Relaxed structures: R-3c Al2O3(0001) on Fm-3m TbN(100)

3 cells of Al2O3(0001) on 5 of TbN(100), with [1-210] along [001]; the film is strained by +3.5% and −0.4% in the plane and −0.6% along its normal. The learned potential PET-MAD placed the film on the substrate, for up to three pairs of terminations. DFT then relaxed up to 6 Å on each side of the interface, with the rest of the substrate held and the rest of the film rigid, and the same atoms of each slab alone.

The interface (48 Al, 45 N, 72 O and 45 Tb atoms), relaxed in r2SCAN+rVV10:
210
Lattice="3.4758 3.4758 0 -10.4274 6.9516 0 0 0 50.4" pbc="T T F"
N -1.743 1.734 6.603
N 1.733 1.734 6.603
Tb -3.476 3.474 6.57
Tb 0 3.474 6.57
N -5.219 5.21 6.603
N -1.743 5.21 6.603
Tb -6.952 6.95 6.57
Tb -3.476 6.95 6.57
N -5.219 8.686 6.603
Tb -6.952 10.425 6.57
Tb -1.734 1.739 8.942
N -3.481 3.474 8.926
N -0.006 3.474 8.926
N 3.47 3.474 8.926
Tb -5.21 5.214 8.942
Tb -1.734 5.214 8.942
N -6.957 6.95 8.926
N -3.481 6.95 8.926
Tb -8.686 8.69 8.942
Tb -5.21 8.69 8.942
Tb 0 0 11.386
N -1.738 1.738 11.386
N 1.738 1.738 11.386
Tb -3.476 3.476 11.386
Tb 0 3.476 11.386
N -5.214 5.214 11.386
N -1.738 5.214 11.386
Tb -6.952 6.952 11.386
Tb -3.476 6.952 11.386
N -5.214 8.69 11.386
N 0 0 13.843
Tb -1.738 1.738 13.843
Tb 1.738 1.738 13.843
N -3.476 3.476 13.843
N 0 3.476 13.843
Tb -5.214 5.214 13.843
Tb -1.738 5.214 13.843
N -6.952 6.952 13.843
N -3.476 6.952 13.843
Tb -5.214 8.69 13.843
Tb 0 0 16.301
N -1.738 1.738 16.301
N 1.738 1.738 16.301
Tb -3.476 3.476 16.301
Tb 0 3.476 16.301
N -5.214 5.214 16.301
N -1.738 5.214 16.301
Tb -6.952 6.952 16.301
Tb -3.476 6.952 16.301
N -5.214 8.69 16.301
N 0 0 18.759
Tb -1.738 1.738 18.759
Tb 1.738 1.738 18.759
N -3.476 3.476 18.759
N 0 3.476 18.759
Tb -5.214 5.214 18.759
Tb -1.738 5.214 18.759
N -6.952 6.952 18.759
N -3.476 6.952 18.759
Tb -5.214 8.69 18.759
Tb 0 0 21.217
N -1.738 1.738 21.217
N 1.738 1.738 21.217
Tb -3.476 3.476 21.217
Tb 0 3.476 21.217
N -5.214 5.214 21.217
N -1.738 5.214 21.217
Tb -6.952 6.952 21.217
Tb -3.476 6.952 21.217
N -5.214 8.69 21.217
Tb 1.722 1.747 23.6
N -6.95 6.939 23.648
Tb -5.238 8.708 23.633
N 0 0.006 23.651
Tb -1.723 1.722 23.671
N -0.005 3.478 23.668
Tb -5.211 5.221 23.736
N -3.504 3.498 23.818
Tb -1.715 5.203 23.764
N -3.455 6.923 23.806
N -1.689 1.759 25.942
N -8.617 8.741 25.867
N -5.209 8.728 25.891
Tb -7.107 7.058 26.021
Tb 0.134 3.302 26.124
Tb -6.973 10.381 26.12
Tb -3.345 3.355 26.227
Tb -3.625 7.102 26.183
N -1.557 5.096 26.269
N -5.333 5.396 26.258
Al -1.331 4.857 28.104
Al -5.598 5.647 28.089
O -3.495 2.442 28.648
O -0.748 3.203 28.616
O -7.277 6.18 28.579
O -4.589 7.01 28.639
O 1.174 1.272 28.722
O 1.901 3.88 28.666
O -6.493 8.917 28.682
O -5.42 4.071 28.779
O -2.93 4.964 28.765
Al 0.036 0.082 29.337
Al -1.939 2.027 29.415
Al -7.641 7.744 29.435
Al -3.146 6.522 29.644
Al 0.761 2.826 29.712
Al -4.955 8.51 29.661
Al -3.937 3.842 29.889
O -0.477 1.496 30.711
O -8.928 6.662 30.722
O -2.32 3.322 30.826
O 0.444 4.337 30.817
O -6.394 7.343 30.817
O -3.546 7.994 30.838
O -8.057 9.264 30.775
O -4.223 5.474 30.86
O -1.716 6.183 30.872
Al -5.853 5.771 31.645
Al -1.198 4.603 31.652
Al 3.437 3.477 31.808
Al -2.039 1.942 32.114
Al -7.741 7.737 32.105
Al -3.153 6.574 32.191
O 1 1.061 32.987
O -0.854 3.218 32.98
O 2.002 3.84 32.998
O -5.489 4.377 32.98
O -2.633 4.998 32.998
O -0.159 5.696 32.987
O -7.267 6.157 32.998
O -4.793 6.854 32.987
O -6.647 9.011 32.98
Al 0.726 2.698 33.812
Al -3.908 3.857 33.812
Al -5.067 8.491 33.812
Al 3.405 3.48 34.31
Al -1.229 4.639 34.31
Al -5.864 5.798 34.31
O -0.346 1.642 35.135
O 2.128 2.339 35.124
O -2.506 3.498 35.124
O 0.351 4.119 35.142
O -4.284 5.278 35.142
O -1.504 6.277 35.135
O -8.918 6.437 35.142
O -6.139 7.435 35.135
O -3.665 8.132 35.124
Al -1.985 1.919 35.958
Al -3.143 6.553 35.958
Al -7.778 7.712 35.958
Al 0.708 2.715 36.456
Al -3.926 3.874 36.456
Al -5.085 8.508 36.456
O -3.405 2.295 37.289
O -0.931 2.992 37.278
O 1.849 3.99 37.271
O -5.566 4.151 37.278
O -2.785 5.149 37.271
O -7.42 6.308 37.271
O -4.564 6.929 37.289
O -9.198 8.088 37.289
O -6.724 8.785 37.278
Al 3.429 3.471 38.103
Al -1.205 4.629 38.103
Al -5.84 5.788 38.103
Al -2.002 1.936 38.602
Al -3.16 6.57 38.602
Al -7.795 7.729 38.602
O -0.421 1.416 39.434
O 2.357 2.415 39.426
O -2.277 3.573 39.426
O 0.197 4.27 39.416
O -6.911 4.732 39.426
O -4.437 5.429 39.416
O -1.58 6.05 39.434
O -9.071 6.588 39.416
O -6.215 7.209 39.434
Al 0.716 2.691 40.257
Al -3.919 3.85 40.257
Al -5.077 8.484 40.257
Al 3.405 3.49 40.722
Al -1.229 4.649 40.722
Al -5.864 5.807 40.722
O 1.073 1.268 41.576
O -3.561 2.427 41.576
O -0.725 3.085 41.596
O 1.793 3.784 41.601
O -5.359 4.243 41.596
O -2.842 4.942 41.601
O -7.476 6.101 41.601
O -4.72 7.061 41.576
O -6.518 8.878 41.596
Al -2.007 1.918 42.589
Al -3.165 6.552 42.589
Al -7.8 7.711 42.589
Al 0.685 2.696 42.861
Al -3.949 3.855 42.861
Al -5.108 8.489 42.861
O -0.52 1.61 43.703
O 2.206 2.218 43.72
O -2.429 3.377 43.72
O 0.399 4.264 43.724
O -4.235 5.423 43.724
O -1.679 6.245 43.703
O -8.869 6.581 43.724
O -6.313 7.403 43.703
O -3.587 8.011 43.72
Al 3.375 3.449 43.875
Al -1.26 4.607 43.875
Al -5.894 5.766 43.875

The strained slab of R-3c Al2O3(0001) alone (48 Al and 72 O atoms), relaxed in r2SCAN+rVV10:
120
Lattice="3.4758 3.4758 0 -10.4274 6.9516 0 0 0 28.8" pbc="T T F"
Al -0.01 0.039 6.786
Al -1.168 4.673 6.786
Al -5.803 5.832 6.786
O 1.161 1.27 6.881
O -3.473 2.428 6.881
O -0.752 3.032 6.899
O 1.805 3.857 6.881
O -5.386 4.191 6.899
O -2.829 5.016 6.881
O -7.463 6.174 6.881
O -4.631 7.062 6.881
O -6.545 8.825 6.899
Al -1.955 1.949 7.736
Al -3.114 6.583 7.737
Al -7.749 7.742 7.736
Al 0.738 2.726 8.007
Al -3.896 3.885 8.007
Al -5.055 8.519 8.007
O -0.547 1.556 9.008
O -2.342 3.373 9.028
O 0.411 4.335 9.003
O -4.224 5.495 9.002
O -1.705 6.191 9.008
O -8.858 6.652 9.003
O -6.34 7.348 9.007
O -3.501 8.007 9.028
O -8.136 9.166 9.028
Al 3.434 3.469 9.888
Al -1.2 4.628 9.888
Al -5.834 5.786 9.888
Al -1.987 1.952 10.344
Al -3.146 6.587 10.344
Al -7.78 7.745 10.344
O 1.006 1.069 11.18
O -0.848 3.226 11.173
O 2.008 3.848 11.191
O -5.482 4.385 11.173
O -2.627 5.006 11.191
O -0.153 5.704 11.18
O -7.261 6.165 11.191
O -4.787 6.862 11.18
O -6.641 9.019 11.173
Al 0.732 2.706 12.005
Al -3.902 3.865 12.005
Al -5.061 8.499 12.005
Al 3.411 3.488 12.504
Al -1.223 4.647 12.504
Al -5.858 5.806 12.504
O -0.34 1.65 13.328
O 2.134 2.347 13.318
O -2.5 3.506 13.318
O 0.357 4.127 13.336
O -4.277 5.286 13.336
O -1.498 6.285 13.328
O -8.912 6.445 13.336
O -6.133 7.443 13.328
O -3.659 8.14 13.318
Al -1.979 1.927 14.151
Al -3.137 6.561 14.151
Al -7.772 7.72 14.151
Al 0.714 2.723 14.649
Al -3.92 3.882 14.649
Al -5.079 8.516 14.649
O -3.399 2.303 15.483
O -0.925 3 15.472
O 1.855 3.998 15.465
O -5.559 4.159 15.472
O -2.779 5.157 15.465
O -7.413 6.316 15.465
O -4.558 6.937 15.483
O -9.192 8.096 15.483
O -6.718 8.793 15.472
Al 3.435 3.478 16.297
Al -1.199 4.637 16.297
Al -5.833 5.796 16.297
Al -1.996 1.944 16.795
Al -3.154 6.578 16.795
Al -7.789 7.737 16.795
O -0.415 1.424 17.627
O 2.364 2.423 17.619
O -2.271 3.581 17.619
O 0.204 4.278 17.609
O -6.905 4.74 17.619
O -4.431 5.437 17.609
O -1.574 6.058 17.627
O -9.065 6.596 17.609
O -6.208 7.217 17.627
Al 0.722 2.699 18.451
Al -3.913 3.858 18.451
Al -5.071 8.492 18.451
Al 3.411 3.498 18.916
Al -1.223 4.657 18.916
Al -5.857 5.815 18.916
O 1.079 1.276 19.77
O -3.555 2.435 19.77
O -0.719 3.093 19.79
O 1.799 3.792 19.795
O -5.353 4.251 19.79
O -2.836 4.95 19.795
O -7.47 6.109 19.795
O -4.714 7.069 19.77
O -6.512 8.886 19.79
Al -2.001 1.926 20.783
Al -3.159 6.56 20.783
Al -7.794 7.719 20.783
Al 0.691 2.704 21.054
Al -3.943 3.863 21.054
Al -5.102 8.497 21.054
O -0.514 1.618 21.897
O 2.212 2.226 21.914
O -2.422 3.385 21.914
O 0.405 4.272 21.917
O -4.229 5.431 21.917
O -1.673 6.253 21.897
O -8.863 6.589 21.917
O -6.307 7.411 21.897
O -3.581 8.019 21.914
Al 3.381 3.457 22.068
Al -1.254 4.615 22.068
Al -5.888 5.774 22.068
